Relaxed crystal structures

AgIn2AsSe2 (I-4m2), relaxed in r2SCAN+rVV10:
{"group": "I-4m2", "cell": {"a": 4.247, "c": 18.492}, "sites": [["Ag", "2a", 0, 0, 0], ["In", "4e", 0, 0, 0.3327], ["As", "2c", 0, 0.5, 0.25], ["Se", "4f", 0, 0.5, 0.5841]]}

ZnIn3AsSe4 (P1), relaxed in r2SCAN+rVV10:
{"group": "P1", "cell": {"a": 5.804, "b": 7.1, "c": 7.135, "alpha": 80.23, "beta": 66.01, "gamma": 66.07}, "sites": [["Zn", "1a", 0, 0, 0], ["In", "1a", 0.4169, 0.3847, 0.8057], ["In", "1a", 0.6292, 0.5931, 0.1942], ["In", "1a", 0.823, 0.7948, 0.5971], ["As", "1a", 0.4395, 0.711, 0.9032], ["Se", "1a", 0.0752, 0.2676, 0.1227], ["Se", "1a", 0.2693, 0.462, 0.488], ["Se", "1a", 0.6455, 0.9208, 0.2978], ["Se", "1a", 0.9034, 0.0997, 0.6841]]}

In2ZrSe3 (P21/m), relaxed in r2SCAN+rVV10:
{"group": "P2_1/m", "cell": {"a": 9.167, "b": 3.855, "c": 9.342, "beta": 99.78}, "sites": [["In", "2e", -0.0014, 0.25, 0.1819], ["In", "2e", 0.7485, 0.25, 0.5551], ["Zr", "2e", 0.4033, 0.25, 0.8272], ["Se", "2e", 0.1455, 0.25, 0.6555], ["Se", "2e", 0.4944, 0.25, 0.3283], ["Se", "2e", 0.6834, 0.25, -0.0011]]}

In2ZrSe3 (P21/m), relaxed in HSEsol:
{"group": "P2_1/m", "cell": {"a": 9.174, "b": 3.815, "c": 9.304, "beta": 100.1}, "sites": [["In", "2e", -0.0066, 0.25, 0.1783], ["In", "2e", 0.7487, 0.25, 0.5539], ["Zr", "2e", 0.4028, 0.25, 0.8267], ["Se", "2e", 0.146, 0.25, 0.6563], ["Se", "2e", 0.4951, 0.25, 0.3277], ["Se", "2e", 0.6813, 0.25, -0.0013]]}
